Relaxed surfaces of MgHgZn2Se4 (I-42m)

Miller indices refer to the conventional cell with roughly a = 5.9 Å, c = 12.0 Å. A slab's termination, or an adsorbate's site, needn't be the most stable one. Unless it was free, the lattice is the bulk crystal's, which may come from another functional.

A (102) slab (4 Hg, 4 Mg, 16 Se and 8 Zn atoms), relaxed in r2SCAN+rVV10 with the first 16 atoms held:
32
Lattice="5.7887 0 0 0 16.5634 0 0 0 20.7651" pbc="T T F"
Se 1.493 0.087 9.23
Mg 2.894 2.212 9.348
Zn 2.894 6.353 9.348
Se 1.401 8.305 9.296
Hg 2.894 10.494 9.348
Zn 2.894 14.635 9.348
Se 1.401 12.684 9.4
Se 1.493 4.338 9.465
Se 4.388 6.346 11.3
Hg 0 0.189 11.418
Zn 0 4.33 11.418
Mg 0 8.471 11.418
Zn 0 12.612 11.418
Se 4.296 14.563 11.366
Se 4.296 2.379 11.469
Se 4.388 10.596 11.535
Se 4.211 2.036 7.147
Se 4.282 10.393 7.06
Se 4.05 6.471 7.189
Se 4.112 14.677 7.235
Mg 5.342 12.557 7.705
Zn 5.331 0.062 7.833
Hg 5.282 4.29 7.751
Zn 5.318 8.389 7.795
Zn 2.437 10.622 12.932
Zn 2.424 2.295 12.971
Hg 2.388 6.394 13.014
Mg 2.448 14.69 13.06
Se 1.218 12.57 13.53
Se 1.156 4.212 13.576
Se 1.316 8.648 13.618
Se 1.388 0.291 13.705

A (102) slab with O added as an adsorbate (4 Hg, 4 Mg, 1 O, 16 Se and 8 Zn atoms), relaxed in r2SCAN+rVV10 with the first 16 atoms held:
33
Lattice="5.7887 0 0 0 16.5634 0 0 0 20.7651" pbc="T T F"
Se 4.282 10.393 5.81
Se 4.211 2.036 5.897
Se 4.05 6.471 5.939
Se 4.112 14.677 5.985
Hg 5.282 4.29 6.501
Zn 5.318 8.389 6.545
Mg 5.342 12.557 6.455
Zn 5.331 0.062 6.583
Se 1.493 0.087 7.98
Se 1.401 8.305 8.046
Mg 2.894 2.212 8.098
Zn 2.894 6.353 8.098
Hg 2.894 10.494 8.098
Se 1.401 12.684 8.15
Zn 2.894 14.635 8.098
Se 1.493 4.338 8.215
Se 4.424 6.371 10.016
Se 4.38 14.613 10.062
Se 4.332 2.327 10.228
Zn 0.008 4.326 10.222
Zn 0.067 12.658 10.222
Mg 0.05 8.498 10.268
Se 4.403 10.627 10.286
Hg 0.307 0.154 10.406
Zn 2.499 2.52 11.721
Hg 2.483 6.479 11.733
Zn 2.475 10.606 11.701
Mg 2.875 14.411 12.049
Se 1.257 12.547 12.335
Se 1.16 4.356 12.364
Se 1.352 8.667 12.452
Se 1.423 0.599 12.741
O 2.72 16.017 12.984

A (102) slab with O added as an adsorbate (4 Hg, 4 Mg, 1 O, 16 Se and 8 Zn atoms), relaxed in r2SCAN+rVV10 with the first 16 atoms held:
33
Lattice="5.7887 0 0 0 16.5634 0 0 0 20.7651" pbc="T T F"
Se 4.282 10.393 5.81
Se 4.211 2.036 5.897
Se 4.05 6.471 5.939
Se 4.112 14.677 5.985
Hg 5.282 4.29 6.501
Zn 5.318 8.389 6.545
Mg 5.342 12.557 6.455
Zn 5.331 0.062 6.583
Se 1.493 0.087 7.98
Se 1.401 8.305 8.046
Mg 2.894 2.212 8.098
Zn 2.894 6.353 8.098
Hg 2.894 10.494 8.098
Se 1.401 12.684 8.15
Zn 2.894 14.635 8.098
Se 1.493 4.338 8.215
Se 4.445 6.366 10.057
Zn 5.755 12.701 10.141
Se 4.266 14.638 10.102
Se 4.369 2.316 10.201
Zn 0.042 4.309 10.248
Se 4.494 10.58 10.182
Mg 0.139 8.469 10.29
Hg 0.24 0.147 10.382
Zn 2.561 2.261 11.769
Hg 2.476 6.407 11.804
Zn 2.801 10.615 11.845
Mg 2.589 14.422 11.98
Se 1.263 4.199 12.362
O 2.529 12.444 12.393
Se 1.49 8.746 12.463
Se 0.677 12.807 12.454
Se 1.642 0.201 12.57

A (102) slab with O added as an adsorbate (4 Hg, 4 Mg, 1 O, 16 Se and 8 Zn atoms), relaxed in r2SCAN+rVV10 with the first 16 atoms held:
33
Lattice="5.7887 0 0 0 16.5634 0 0 0 20.7651" pbc="T T F"
Se 4.282 10.393 5.81
Se 4.211 2.036 5.897
Se 4.05 6.471 5.939
Se 4.112 14.677 5.985
Hg 5.282 4.29 6.501
Zn 5.318 8.389 6.545
Mg 5.342 12.557 6.455
Zn 5.331 0.062 6.583
Se 1.493 0.087 7.98
Se 1.401 8.305 8.046
Mg 2.894 2.212 8.098
Zn 2.894 6.353 8.098
Hg 2.894 10.494 8.098
Se 1.401 12.684 8.15
Zn 2.894 14.635 8.098
Se 1.493 4.338 8.215
Se 4.42 6.356 10.058
Se 4.336 14.623 10.082
Se 4.413 2.298 10.157
Zn 0.041 12.671 10.232
Hg 0.258 0.155 10.334
Zn 0.083 4.315 10.269
Mg 0.023 8.525 10.265
Se 4.385 10.658 10.277
Hg 2.402 6.631 11.66
Zn 2.462 10.739 11.692
Mg 2.566 14.659 11.841
Zn 2.828 2.015 11.902
Se 1.22 12.646 12.346
Se 1.315 8.826 12.44
Se 1.041 4.594 12.512
Se 1.5 0.21 12.623
O 2.442 3.574 12.841

A (102) slab with S added as an adsorbate (4 Hg, 4 Mg, 1 S, 16 Se and 8 Zn atoms), relaxed in r2SCAN+rVV10 with the first 16 atoms held:
33
Lattice="5.7887 0 0 0 16.5634 0 0 0 20.7651" pbc="T T F"
Se 4.282 10.393 5.81
Se 4.211 2.036 5.897
Se 4.05 6.471 5.939
Se 4.112 14.677 5.985
Hg 5.282 4.29 6.501
Zn 5.318 8.389 6.545
Mg 5.342 12.557 6.455
Zn 5.331 0.062 6.583
Se 1.493 0.087 7.98
Se 1.401 8.305 8.046
Mg 2.894 2.212 8.098
Zn 2.894 6.353 8.098
Hg 2.894 10.494 8.098
Se 1.401 12.684 8.15
Zn 2.894 14.635 8.098
Se 1.493 4.338 8.215
Se 4.448 6.372 10.039
Se 4.257 14.617 10.115
Se 4.357 2.333 10.193
Zn 0.041 4.32 10.243
Se 4.491 10.579 10.201
Zn 0.004 12.679 10.169
Mg 0.142 8.47 10.286
Hg 0.204 0.143 10.361
Zn 2.546 2.327 11.748
Hg 2.489 6.389 11.774
Zn 2.884 10.502 11.957
Mg 2.587 14.636 12.028
Se 1.237 4.228 12.366
Se 1.467 8.684 12.461
Se 0.578 13.022 12.517
Se 1.558 0.325 12.578
S 2.681 12.422 13.171

A (102) slab with S added as an adsorbate (4 Hg, 4 Mg, 1 S, 16 Se and 8 Zn atoms), relaxed in r2SCAN+rVV10 with the first 16 atoms held:
33
Lattice="5.7887 0 0 0 16.5634 0 0 0 20.7651" pbc="T T F"
Se 4.282 10.393 5.81
Se 4.211 2.036 5.897
Se 4.05 6.471 5.939
Se 4.112 14.677 5.985
Hg 5.282 4.29 6.501
Zn 5.318 8.389 6.545
Mg 5.342 12.557 6.455
Zn 5.331 0.062 6.583
Se 1.493 0.087 7.98
Se 1.401 8.305 8.046
Mg 2.894 2.212 8.098
Zn 2.894 6.353 8.098
Hg 2.894 10.494 8.098
Se 1.401 12.684 8.15
Zn 2.894 14.635 8.098
Se 1.493 4.338 8.215
Se 4.407 2.346 10.134
Se 4.431 6.31 10.054
Se 4.243 14.585 10.136
Zn 0.101 4.313 10.241
Hg 0.191 0.136 10.263
Mg 0.055 8.449 10.277
Se 4.425 10.589 10.269
Zn 0.027 12.659 10.252
Zn 2.503 10.589 11.692
Hg 2.477 6.361 11.808
Zn 2.856 2.424 11.929
Mg 2.505 14.701 12.004
Se 1.282 12.521 12.321
Se 1.277 4.129 12.375
Se 1.403 8.605 12.438
S 0.764 16.38 12.688
Se 2.868 0.435 13.297

A (102) slab with S added as an adsorbate (4 Hg, 4 Mg, 1 S, 16 Se and 8 Zn atoms), relaxed in r2SCAN+rVV10 with the first 16 atoms held:
33
Lattice="5.7887 0 0 0 16.5634 0 0 0 20.7651" pbc="T T F"
Se 4.282 10.393 5.81
Se 4.211 2.036 5.897
Se 4.05 6.471 5.939
Se 4.112 14.677 5.985
Hg 5.282 4.29 6.501
Zn 5.318 8.389 6.545
Mg 5.342 12.557 6.455
Zn 5.331 0.062 6.583
Se 1.493 0.087 7.98
Se 1.401 8.305 8.046
Mg 2.894 2.212 8.098
Zn 2.894 6.353 8.098
Hg 2.894 10.494 8.098
Se 1.401 12.684 8.15
Zn 2.894 14.635 8.098
Se 1.493 4.338 8.215
Se 4.429 6.375 10.014
Se 4.338 14.585 10.065
Se 4.334 2.307 10.247
Zn 0.008 4.324 10.238
Zn 0.066 12.66 10.222
Mg 0.048 8.512 10.269
Se 4.396 10.639 10.293
Hg 0.276 0.066 10.37
Zn 2.473 2.548 11.713
Hg 2.488 6.534 11.729
Zn 2.467 10.673 11.715
Mg 2.892 14.474 12.121
Se 1.245 12.618 12.339
Se 1.178 4.407 12.37
Se 1.355 8.719 12.451
Se 1.305 0.664 12.742
S 3.278 16.4 13.402

A (102) slab with S added as an adsorbate (4 Hg, 4 Mg, 1 S, 16 Se and 8 Zn atoms), relaxed in r2SCAN+rVV10 with the first 16 atoms held:
33
Lattice="5.7887 0 0 0 16.5634 0 0 0 20.7651" pbc="T T F"
Se 4.282 10.393 5.81
Se 4.211 2.036 5.897
Se 4.05 6.471 5.939
Se 4.112 14.677 5.985
Hg 5.282 4.29 6.501
Zn 5.318 8.389 6.545
Mg 5.342 12.557 6.455
Zn 5.331 0.062 6.583
Se 1.493 0.087 7.98
Se 1.401 8.305 8.046
Mg 2.894 2.212 8.098
Zn 2.894 6.353 8.098
Hg 2.894 10.494 8.098
Se 1.401 12.684 8.15
Zn 2.894 14.635 8.098
Se 1.493 4.338 8.215
Se 4.422 6.346 10.004
Se 4.374 14.606 10.082
Se 4.294 2.328 10.198
Zn 0.032 4.316 10.177
Zn 0.045 12.626 10.243
Mg 0.098 8.425 10.271
Se 4.438 10.565 10.286
Hg 0.227 0.227 10.38
Zn 2.517 10.588 11.709
Mg 2.593 14.642 11.836
Zn 2.654 2.325 11.971
Hg 2.808 6.49 12.075
Se 1.304 12.541 12.318
Se 0.534 3.846 12.495
Se 1.419 8.592 12.461
Se 1.597 0.255 12.603
S 2.637 4.289 13.271

A (102) slab with S added as an adsorbate (4 Hg, 4 Mg, 1 S, 16 Se and 8 Zn atoms), relaxed in r2SCAN+rVV10 with the first 16 atoms held:
33
Lattice="5.7887 0 0 0 16.5634 0 0 0 20.7651" pbc="T T F"
Se 4.282 10.393 5.81
Se 4.211 2.036 5.897
Se 4.05 6.471 5.939
Se 4.112 14.677 5.985
Hg 5.282 4.29 6.501
Zn 5.318 8.389 6.545
Mg 5.342 12.557 6.455
Zn 5.331 0.062 6.583
Se 1.493 0.087 7.98
Se 1.401 8.305 8.046
Mg 2.894 2.212 8.098
Zn 2.894 6.353 8.098
Hg 2.894 10.494 8.098
Se 1.401 12.684 8.15
Zn 2.894 14.635 8.098
Se 1.493 4.338 8.215
Se 4.421 6.318 10.03
Se 4.415 2.292 10.141
Se 4.34 14.637 10.09
Zn 0.03 12.674 10.236
Hg 0.278 0.171 10.344
Zn 0.111 4.255 10.263
Mg 0.02 8.498 10.273
Se 4.383 10.642 10.292
Hg 2.49 6.705 11.655
Zn 2.454 10.737 11.709
Mg 2.559 14.736 11.847
Zn 2.966 2.176 12.053
Se 1.241 12.677 12.334
Se 0.863 4.716 12.543
Se 1.305 8.806 12.466
Se 1.554 0.344 12.601
S 2.914 4.048 13.252

A (102) slab (4 Hg, 4 Mg, 16 Se and 8 Zn atoms), relaxed in r2SCAN+rVV10 with the first 16 atoms held:
32
Lattice="5.7887 0 0 0 16.5634 0 0 0 20.7651" pbc="T T F"
Se 4.282 10.393 5.81
Se 4.211 2.036 5.897
Se 4.05 6.471 5.939
Se 4.112 14.677 5.985
Hg 5.282 4.29 6.501
Zn 5.318 8.389 6.545
Mg 5.342 12.557 6.455
Zn 5.331 0.062 6.583
Se 1.493 0.087 7.98
Se 1.401 8.305 8.046
Mg 2.894 2.212 8.098
Zn 2.894 6.353 8.098
Hg 2.894 10.494 8.098
Se 1.401 12.684 8.15
Zn 2.894 14.635 8.098
Se 1.493 4.338 8.215
Se 4.432 6.341 10.032
Se 4.34 14.597 10.092
Se 4.33 2.341 10.207
Zn 0.05 4.313 10.243
Zn 0.041 12.63 10.235
Hg 0.172 0.187 10.328
Mg 0.056 8.475 10.274
Se 4.398 10.605 10.293
Zn 2.474 10.609 11.729
Zn 2.512 2.306 11.758
Hg 2.473 6.376 11.757
Mg 2.545 14.677 11.834
Se 1.272 12.577 12.326
Se 1.219 4.208 12.375
Se 1.387 8.619 12.442
Se 1.524 0.287 12.571
